Relaxed structures from a DFT study of the bcc Mo(110) / 7.8 C atoms per nm² / fcc Cu(111) junction

They can include metastable forms and reference structures, such as a clean host or a free molecule. Learned potentials proposed many of the starting structures, and made any amorphous part.

One of the parted halves (C6CuMo54), relaxed in r2SCAN with the first 22 atoms held:
61
Lattice="6.7782 0 0 -0.1807 11.4156 0 0 0 33" pbc="T T F"
Mo 2.148 0.519 6.5
Mo 6.445 1.557 6.5
Mo 3.964 2.594 6.5
Mo 1.483 3.632 6.5
Mo 5.78 4.67 6.5
Mo 3.299 5.708 6.5
Mo 0.818 6.746 6.5
Mo 5.114 7.783 6.5
Mo 2.633 8.821 6.5
Mo 0.152 9.859 6.5
Mo 4.449 10.897 6.5
Mo 0 0 8.729
Mo 4.297 1.038 8.729
Mo 1.816 2.076 8.729
Mo 6.113 3.113 8.729
Mo 3.631 4.151 8.729
Mo 1.15 5.189 8.729
Mo 5.447 6.227 8.729
Mo 2.966 7.264 8.729
Mo 0.485 8.302 8.729
Mo 4.782 9.34 8.729
Mo 2.301 10.378 8.729
Mo 1.486 3.63 10.94
Mo 3.287 5.709 10.917
Mo 0.79 6.749 10.93
Mo 5.103 7.771 10.946
Mo 2.166 0.51 10.971
Mo 6.44 1.566 10.973
Mo 3.988 2.585 10.963
Mo 5.772 4.652 10.954
Mo 2.634 8.842 10.967
Mo 0.149 9.859 10.955
Mo 4.461 10.903 10.99
Mo 1.822 2.047 13.112
Mo 1.093 5.254 13.119
Mo 2.948 7.265 13.098
Mo 3.607 4.124 13.17
Mo 5.358 6.185 13.16
Mo 0.429 8.274 13.182
Mo 4.783 9.35 13.213
Mo -0.154 11.401 13.24
Mo 4.377 1.081 13.3
Mo 6.166 3.178 13.27
Mo 2.31 10.369 13.261
C 1.37 6.925 14.771
Mo 1.731 3.36 15.295
Mo 2.982 5.708 15.284
Mo 5.077 7.668 15.33
Mo 2.554 8.681 15.316
Mo 2.485 0.888 15.445
C 0.393 7.766 15.434
Mo 6.483 1.32 15.519
Mo 4.521 3.357 15.526
Mo 0.207 9.931 15.5
Mo 4.45 10.549 15.458
Mo -0.033 5.418 15.561
C 4.467 1.252 15.677
C 6.542 3.383 15.712
C 4.823 5.602 15.952
C 0.956 0.096 16.599
Cu 2.305 10.382 17.161

One of the parted halves (Cu69), relaxed in r2SCAN with the first 28 atoms held:
69
Lattice="6.7782 0 0 -0.1807 11.4156 0 0 0 33" pbc="T T F"
Cu 1.189 0.068 24.116
Cu 5.533 0.883 24.116
Cu 3.099 1.699 24.116
Cu 0.666 2.514 24.116
Cu 5.01 3.329 24.116
Cu 2.577 4.145 24.116
Cu 0.143 4.96 24.116
Cu 4.487 5.776 24.116
Cu 2.054 6.591 24.116
Cu 6.398 7.406 24.116
Cu 3.964 8.222 24.116
Cu 1.531 9.037 24.116
Cu 5.875 9.853 24.116
Cu 3.442 10.668 24.116
Cu 2.619 0.302 26.181
Cu 0.186 1.118 26.181
Cu 4.53 1.933 26.181
Cu 2.096 2.748 26.181
Cu 6.441 3.564 26.181
Cu 4.007 4.379 26.181
Cu 1.574 5.195 26.181
Cu 5.918 6.01 26.181
Cu 3.484 6.825 26.181
Cu 1.051 7.641 26.181
Cu 5.395 8.456 26.181
Cu 2.961 9.272 26.181
Cu 0.528 10.087 26.181
Cu 4.872 10.902 26.181
Cu 1.207 0.187 17.996
Cu 5.589 0.995 17.993
Cu 3.148 1.812 17.993
Cu 0.723 2.62 17.968
Cu 5.064 3.431 17.971
Cu 2.633 4.252 17.967
Cu 0.202 5.062 17.973
Cu 4.549 5.873 17.97
Cu 2.118 6.697 17.973
Cu 6.462 7.503 17.969
Cu 4.041 8.318 18.003
Cu 1.596 9.136 18.001
Cu 5.977 9.938 17.997
Cu 2.693 0.384 19.967
Cu 0.235 1.218 20.021
Cu 4.582 2.026 20.006
Cu 2.149 2.843 20.012
Cu 6.496 3.668 20.014
Cu 4.065 4.484 20.013
Cu 1.634 5.295 20.011
Cu 5.98 6.114 20.013
Cu 3.543 6.932 20.017
Cu 1.116 7.743 20.018
Cu 5.453 8.568 20.014
Cu 3.027 9.388 19.988
Cu 0.599 10.196 20.017
Cu 4.903 10.995 19.968
Cu 4.102 0.64 22.054
Cu 1.673 1.453 22.06
Cu 6.014 2.274 22.065
Cu 3.584 3.088 22.063
Cu 1.151 3.904 22.065
Cu 5.495 4.722 22.067
Cu 3.059 5.537 22.065
Cu 0.628 6.352 22.065
Cu 4.972 7.168 22.065
Cu 2.541 7.985 22.067
Cu 0.104 8.799 22.064
Cu 4.445 9.616 22.058
Cu 2.017 10.429 22.058
Cu 6.351 11.242 22.061

One of the parted halves (C6Mo54), relaxed in r2SCAN with the first 22 atoms held:
60
Lattice="6.7782 0 0 -0.1807 11.4156 0 0 0 33" pbc="T T F"
Mo 2.148 0.519 6.5
Mo 6.445 1.557 6.5
Mo 3.964 2.594 6.5
Mo 1.483 3.632 6.5
Mo 5.78 4.67 6.5
Mo 3.299 5.708 6.5
Mo 0.818 6.746 6.5
Mo 5.114 7.783 6.5
Mo 2.633 8.821 6.5
Mo 0.152 9.859 6.5
Mo 4.449 10.897 6.5
Mo 0 0 8.729
Mo 4.297 1.038 8.729
Mo 1.816 2.076 8.729
Mo 6.113 3.113 8.729
Mo 3.631 4.151 8.729
Mo 1.15 5.189 8.729
Mo 5.447 6.227 8.729
Mo 2.966 7.264 8.729
Mo 0.485 8.302 8.729
Mo 4.782 9.34 8.729
Mo 2.301 10.378 8.729
Mo 3.31 5.711 10.936
Mo 5.11 7.774 10.916
Mo 2.612 8.832 10.936
Mo 2.144 0.512 10.971
Mo 6.445 1.577 10.976
Mo 3.974 2.582 10.983
Mo 1.485 3.635 10.98
Mo 5.813 4.664 10.966
Mo 0.819 6.732 10.952
Mo 0.159 9.848 10.951
Mo 4.409 10.909 10.956
Mo 3.657 4.139 13.119
Mo 2.944 7.358 13.119
Mo 4.781 9.324 13.098
Mo 6.474 11.392 13.108
Mo 1.826 2.008 13.235
Mo 5.453 6.218 13.176
Mo 0.413 8.265 13.172
Mo 4.295 1.102 13.285
Mo 6.175 3.167 13.298
Mo 1.225 5.251 13.255
Mo 2.257 10.38 13.322
C 1.265 0.033 14.708
C 3.193 9.021 14.694
Mo 3.629 5.564 15.322
Mo 4.446 10.657 15.325
Mo 6.559 1.355 15.428
Mo 1.664 3.518 15.381
Mo 4.781 7.848 15.402
Mo -0.003 9.751 15.356
Mo 4.512 3.192 15.543
Mo 1.83 7.593 15.549
Mo 6.443 5.608 15.59
Mo 2.636 1.107 15.689
C 1.675 5.575 15.714
C 6.462 3.453 15.751
C 4.63 1.188 16.056
C -0.112 7.735 16.072

One of the parted halves (Cu70), relaxed in r2SCAN with the first 28 atoms held:
70
Lattice="6.7782 0 0 -0.1807 11.4156 0 0 0 33" pbc="T T F"
Cu 1.189 0.068 24.116
Cu 5.533 0.883 24.116
Cu 3.099 1.699 24.116
Cu 0.666 2.514 24.116
Cu 5.01 3.329 24.116
Cu 2.577 4.145 24.116
Cu 0.143 4.96 24.116
Cu 4.487 5.776 24.116
Cu 2.054 6.591 24.116
Cu 6.398 7.406 24.116
Cu 3.964 8.222 24.116
Cu 1.531 9.037 24.116
Cu 5.875 9.853 24.116
Cu 3.442 10.668 24.116
Cu 2.619 0.302 26.181
Cu 0.186 1.118 26.181
Cu 4.53 1.933 26.181
Cu 2.096 2.748 26.181
Cu 6.441 3.564 26.181
Cu 4.007 4.379 26.181
Cu 1.574 5.195 26.181
Cu 5.918 6.01 26.181
Cu 3.484 6.825 26.181
Cu 1.051 7.641 26.181
Cu 5.395 8.456 26.181
Cu 2.961 9.272 26.181
Cu 0.528 10.087 26.181
Cu 4.872 10.902 26.181
Cu 1.245 0.173 17.974
Cu 5.59 0.988 17.973
Cu 3.156 1.803 17.974
Cu 0.723 2.619 17.974
Cu 5.068 3.435 17.975
Cu 2.634 4.249 17.974
Cu 0.2 5.065 17.974
Cu 4.545 5.88 17.973
Cu 2.11 6.695 17.974
Cu 6.456 7.511 17.974
Cu 4.021 8.326 17.974
Cu 1.587 9.142 17.974
Cu 5.932 9.957 17.974
Cu 3.498 10.773 17.973
Cu 2.674 0.409 20.012
Cu 0.241 1.224 20.012
Cu 4.584 2.041 20.013
Cu 2.152 2.855 20.012
Cu 6.496 3.67 20.013
Cu 4.061 4.486 20.013
Cu 1.629 5.301 20.013
Cu 5.973 6.117 20.012
Cu 3.54 6.932 20.013
Cu 1.106 7.747 20.013
Cu 5.451 8.563 20.013
Cu 3.016 9.379 20.012
Cu 0.583 10.193 20.012
Cu 4.926 11.01 20.012
Cu 4.104 0.646 22.065
Cu 1.669 1.462 22.066
Cu 6.015 2.277 22.066
Cu 3.58 3.093 22.065
Cu 1.147 3.908 22.066
Cu 5.492 4.723 22.066
Cu 3.057 5.539 22.066
Cu 0.624 6.355 22.066
Cu 4.968 7.169 22.065
Cu 2.534 7.985 22.066
Cu 0.102 8.8 22.066
Cu 4.447 9.615 22.065
Cu 2.011 10.432 22.065
Cu 6.356 11.245 22.066
